Relaxed structures: P42/mnm TaO2(100) on F-43m ZnSe(110)

8 cells of TaO2(100) on 5 of ZnSe(110), with [001] along [001]; the film is strained by +0.8% and −1.1% in the plane and +0.1% along its normal. The learned potential PET-MAD placed the film on the substrate, for up to three pairs of terminations. DFT then relaxed up to 6 Å on each side of the interface, with the rest of the substrate held and the rest of the film rigid, and the same atoms of each slab alone.

The interface (80 O, 50 Se, 40 Ta and 50 Zn atoms), relaxed in r2SCAN+rVV10:
220
Lattice="0 5.6447 0 -19.9571 0 0 0 0 46.08" pbc="T T F"
Se -15.969 4.357 6.989
Se -11.977 4.357 6.989
Se -7.986 4.357 6.989
Se -3.995 4.357 6.989
Se -0.003 4.357 6.989
Zn -17.966 3.236 7.621
Zn -13.975 3.236 7.621
Zn -9.983 3.236 7.621
Zn -5.992 3.236 7.621
Zn -2 3.236 7.621
Zn -15.965 5.633 9.057
Zn -11.973 5.633 9.057
Zn -7.982 5.633 9.057
Zn -3.991 5.633 9.057
Zn 0.001 5.633 9.057
Se -17.962 1.408 9.159
Se -13.971 1.408 9.159
Se -9.979 1.408 9.159
Se -5.988 1.408 9.159
Se -1.996 1.408 9.159
Se -15.965 4.252 11.114
Se -11.974 4.252 11.114
Se -7.982 4.252 11.114
Se -3.991 4.252 11.114
Se 0 4.252 11.114
Zn -17.96 2.833 11.157
Zn -13.969 2.833 11.157
Zn -9.977 2.833 11.157
Zn -5.986 2.833 11.157
Zn -1.994 2.833 11.157
Zn -15.966 0 13.127
Zn -11.974 0 13.127
Zn -7.983 0 13.127
Zn -3.991 0 13.127
Zn 0 0 13.127
Se -17.961 1.411 13.127
Se -13.97 1.411 13.127
Se -9.979 1.411 13.127
Se -5.987 1.411 13.127
Se -1.996 1.411 13.127
Zn -17.961 2.822 15.123
Zn -13.97 2.822 15.123
Zn -9.979 2.822 15.123
Zn -5.987 2.822 15.123
Zn -1.996 2.822 15.123
Se -15.966 4.234 15.123
Se -11.974 4.234 15.123
Se -7.983 4.234 15.123
Se -3.991 4.234 15.123
Se 0 4.234 15.123
Zn -15.966 0 17.118
Zn -11.974 0 17.118
Zn -7.983 0 17.118
Zn -3.991 0 17.118
Zn 0 0 17.118
Se -17.961 1.411 17.118
Se -13.97 1.411 17.118
Se -9.979 1.411 17.118
Se -5.987 1.411 17.118
Se -1.996 1.411 17.118
Zn -17.961 2.822 19.114
Zn -13.97 2.822 19.114
Zn -9.979 2.822 19.114
Zn -5.987 2.822 19.114
Zn -1.996 2.822 19.114
Se -15.966 4.234 19.114
Se -11.974 4.234 19.114
Se -7.983 4.234 19.114
Se -3.991 4.234 19.114
Se 0 4.234 19.114
Zn -11.972 0.086 20.979
Se -14.018 1.369 21.05
Se -9.931 1.383 21.02
Zn -7.9 0.025 21.072
Se -5.939 1.467 21.149
Zn -16.033 5.637 21.085
Zn -3.951 0.007 21.157
Se -18.005 1.413 21.174
Se -1.977 1.472 21.228
Zn -0.039 5.599 21.201
Se -11.976 4.115 22.78
Zn -9.911 2.85 22.944
Zn -13.944 2.771 23.033
Se -15.962 4.099 23.012
Se -7.993 4.315 23.079
Zn -5.987 2.91 23.171
Se -3.981 4.314 23.236
Zn -18.003 2.757 23.26
Se -19.935 4.238 23.309
Zn -2.011 2.835 23.362
Zn -11.853 0.181 24.306
Zn -15.734 0.092 24.673
Zn -8.148 0.421 24.738
Se -10.204 1.629 24.949
Zn -4.176 0.315 25.045
Se -13.794 1.346 24.969
Se -17.656 1.309 25.233
Se -6.163 1.678 25.212
Zn -19.846 0.118 25.26
Se -1.942 1.416 25.376
O -13.272 3.576 26.687
O -8.449 0.137 26.778
O -3.775 3.317 26.78
O -18.823 3.437 26.765
O -4.224 0.267 27.145
O -8.943 3.053 27.086
O -19.526 0.302 27.288
O -14.639 0.35 27.423
Ta -13.461 1.943 27.797
Ta -18.41 1.887 27.917
Ta -3.312 1.838 27.95
Ta -8.265 1.586 28.13
Ta -8.46 4.525 28.233
Ta -13.543 4.669 28.2
Ta -3.509 4.487 28.282
Ta -18.53 4.564 28.283
O -2.203 0.294 28.866
O -17.24 0.395 28.875
O -12.282 0.444 28.874
O -7.173 3.127 28.915
O -17.114 3.158 28.851
O -2.075 3.178 28.874
O -7.115 0.114 29.009
O -12.274 3.112 28.982
O -19.706 1.746 29.449
O -9.724 1.679 29.389
O -4.689 1.714 29.415
O -9.933 4.539 29.433
O -14.723 1.769 29.466
O -4.826 4.483 29.604
O -19.794 4.514 29.661
O -14.817 4.525 29.65
Ta -15.928 0.419 30.45
Ta -10.984 0.37 30.467
Ta -5.895 0.408 30.538
Ta -0.963 0.412 30.488
Ta -15.926 3.034 30.507
Ta -10.972 3.015 30.472
Ta -5.931 2.983 30.529
Ta -0.956 3.014 30.548
O -17.151 1.703 31.489
O -12.125 1.701 31.524
O -2.207 1.681 31.475
O -12.082 4.534 31.474
O -7.073 4.512 31.5
O -2.113 4.532 31.459
O -17.085 4.555 31.466
O -7.123 1.688 31.551
O -9.612 0.323 31.903
O -9.591 3.134 31.901
O -4.607 0.243 31.991
O -19.629 0.276 31.986
O -14.629 0.31 31.983
O -14.597 3.135 31.972
O -19.594 3.156 31.985
O -4.616 3.171 31.978
Ta -18.436 1.716 32.958
Ta -13.447 1.716 32.958
Ta -8.458 1.716 32.958
Ta -3.468 1.716 32.958
Ta -18.436 4.539 32.958
Ta -13.447 4.539 32.958
Ta -8.458 4.539 32.958
Ta -3.468 4.539 32.958
O -17.343 0.305 34.031
O -12.353 0.305 34.031
O -7.364 0.305 34.031
O -2.375 0.305 34.031
O -17.343 3.127 34.031
O -12.353 3.127 34.031
O -7.364 3.127 34.031
O -2.375 3.127 34.031
O -19.794 1.709 34.438
O -14.805 1.709 34.438
O -9.816 1.709 34.438
O -4.827 1.709 34.438
O -19.794 4.532 34.438
O -14.805 4.532 34.438
O -9.816 4.532 34.438
O -4.827 4.532 34.438
Ta -15.962 0.3 35.423
Ta -10.973 0.3 35.423
Ta -5.983 0.3 35.423
Ta -0.994 0.3 35.423
Ta -15.962 3.122 35.423
Ta -10.973 3.122 35.423
Ta -5.983 3.122 35.423
Ta -0.994 3.122 35.423
O -17.109 1.711 36.491
O -12.119 1.711 36.491
O -7.13 1.711 36.491
O -2.141 1.711 36.491
O -17.109 4.534 36.491
O -12.119 4.534 36.491
O -7.13 4.534 36.491
O -2.141 4.534 36.491
O -19.746 0.306 37.074
O -14.757 0.306 37.074
O -9.768 0.306 37.074
O -4.778 0.306 37.074
O -19.746 3.129 37.074
O -14.757 3.129 37.074
O -9.768 3.129 37.074
O -4.778 3.129 37.074
Ta -18.476 1.719 37.812
Ta -13.486 1.719 37.812
Ta -8.497 1.719 37.812
Ta -3.508 1.719 37.812
Ta -18.476 4.541 37.812
Ta -13.486 4.541 37.812
Ta -8.497 4.541 37.812
Ta -3.508 4.541 37.812
O -18.095 0.306 39.087
O -13.106 0.306 39.087
O -8.117 0.306 39.087
O -3.128 0.306 39.087
O -18.095 3.129 39.087
O -13.106 3.129 39.087
O -8.117 3.129 39.087
O -3.128 3.129 39.087

The strained slab of P42/mnm TaO2(100) alone (80 O and 40 Ta atoms), relaxed in r2SCAN+rVV10:
120
Lattice="0 5.6447 0 -19.9571 0 0 0 0 25.6" pbc="T T F"
O -8.547 0.292 6.624
O -3.571 0.277 6.628
O -18.527 3.144 6.624
O -13.549 3.159 6.628
O -19.055 0.333 6.948
O -14.06 0.349 6.946
O -9.079 3.102 6.95
O -4.081 3.086 6.946
Ta -3.37 1.639 7.982
Ta -8.362 1.655 7.98
Ta -18.341 1.781 7.98
Ta -13.35 1.797 7.982
Ta -18.459 4.476 8.014
Ta -13.471 4.492 8.016
Ta -8.481 4.605 8.014
Ta -3.492 4.588 8.016
O -17.167 0.26 8.685
O -12.17 0.276 8.675
O -7.188 3.176 8.685
O -2.19 3.16 8.674
O -7.131 0.217 8.803
O -2.145 0.196 8.809
O -17.109 3.218 8.803
O -12.124 3.239 8.809
O -19.724 1.726 9.291
O -14.735 1.732 9.291
O -9.746 1.71 9.291
O -4.755 1.704 9.29
O -19.804 4.512 9.354
O -14.814 4.528 9.357
O -9.826 4.568 9.354
O -4.835 4.552 9.357
Ta -15.93 0.398 10.37
Ta -10.952 0.403 10.378
Ta -5.943 0.409 10.41
Ta -0.943 0.405 10.4
Ta -15.922 3.028 10.41
Ta -10.921 3.032 10.4
Ta -5.952 3.038 10.37
Ta -0.974 3.033 10.378
O -17.068 4.54 11.34
O -12.079 4.548 11.341
O -7.09 4.54 11.34
O -2.1 4.532 11.342
O -17.149 1.686 11.378
O -12.162 1.714 11.378
O -7.171 1.747 11.378
O -2.183 1.72 11.379
O -19.571 0.259 11.822
O -14.599 0.262 11.803
O -9.607 0.271 11.803
O -4.603 0.267 11.824
O -19.585 3.166 11.802
O -14.581 3.171 11.823
O -9.592 3.179 11.821
O -4.62 3.175 11.803
Ta -18.436 1.72 12.841
Ta -13.447 1.72 12.841
Ta -8.458 1.72 12.841
Ta -3.468 1.72 12.841
Ta -18.436 4.542 12.841
Ta -13.447 4.542 12.841
Ta -8.458 4.542 12.841
Ta -3.468 4.542 12.841
O -17.343 0.309 13.913
O -12.353 0.309 13.913
O -7.364 0.309 13.913
O -2.375 0.309 13.913
O -17.343 3.131 13.913
O -12.353 3.131 13.913
O -7.364 3.131 13.913
O -2.375 3.131 13.913
O -19.794 1.713 14.32
O -14.805 1.713 14.32
O -9.816 1.713 14.32
O -4.827 1.713 14.32
O -19.794 4.535 14.32
O -14.805 4.535 14.32
O -9.816 4.535 14.32
O -4.827 4.535 14.32
Ta -15.962 0.303 15.306
Ta -10.973 0.303 15.306
Ta -5.983 0.303 15.306
Ta -0.994 0.303 15.306
Ta -15.962 3.126 15.306
Ta -10.973 3.126 15.306
Ta -5.983 3.126 15.306
Ta -0.994 3.126 15.306
O -17.109 1.715 16.374
O -12.119 1.715 16.374
O -7.13 1.715 16.374
O -2.141 1.715 16.374
O -17.109 4.537 16.374
O -12.119 4.537 16.374
O -7.13 4.537 16.374
O -2.141 4.537 16.374
O -19.746 0.31 16.957
O -14.757 0.31 16.957
O -9.767 0.31 16.957
O -4.778 0.31 16.957
O -19.746 3.132 16.957
O -14.757 3.132 16.957
O -9.767 3.132 16.957
O -4.778 3.132 16.957
Ta -18.476 1.722 17.695
Ta -13.486 1.722 17.695
Ta -8.497 1.722 17.695
Ta -3.508 1.722 17.695
Ta -18.476 4.544 17.695
Ta -13.486 4.544 17.695
Ta -8.497 4.544 17.695
Ta -3.508 4.544 17.695
O -18.095 0.31 18.969
O -13.106 0.31 18.969
O -8.117 0.31 18.969
O -3.127 0.31 18.969
O -18.095 3.132 18.969
O -13.106 3.132 18.969
O -8.117 3.132 18.969
O -3.127 3.132 18.969
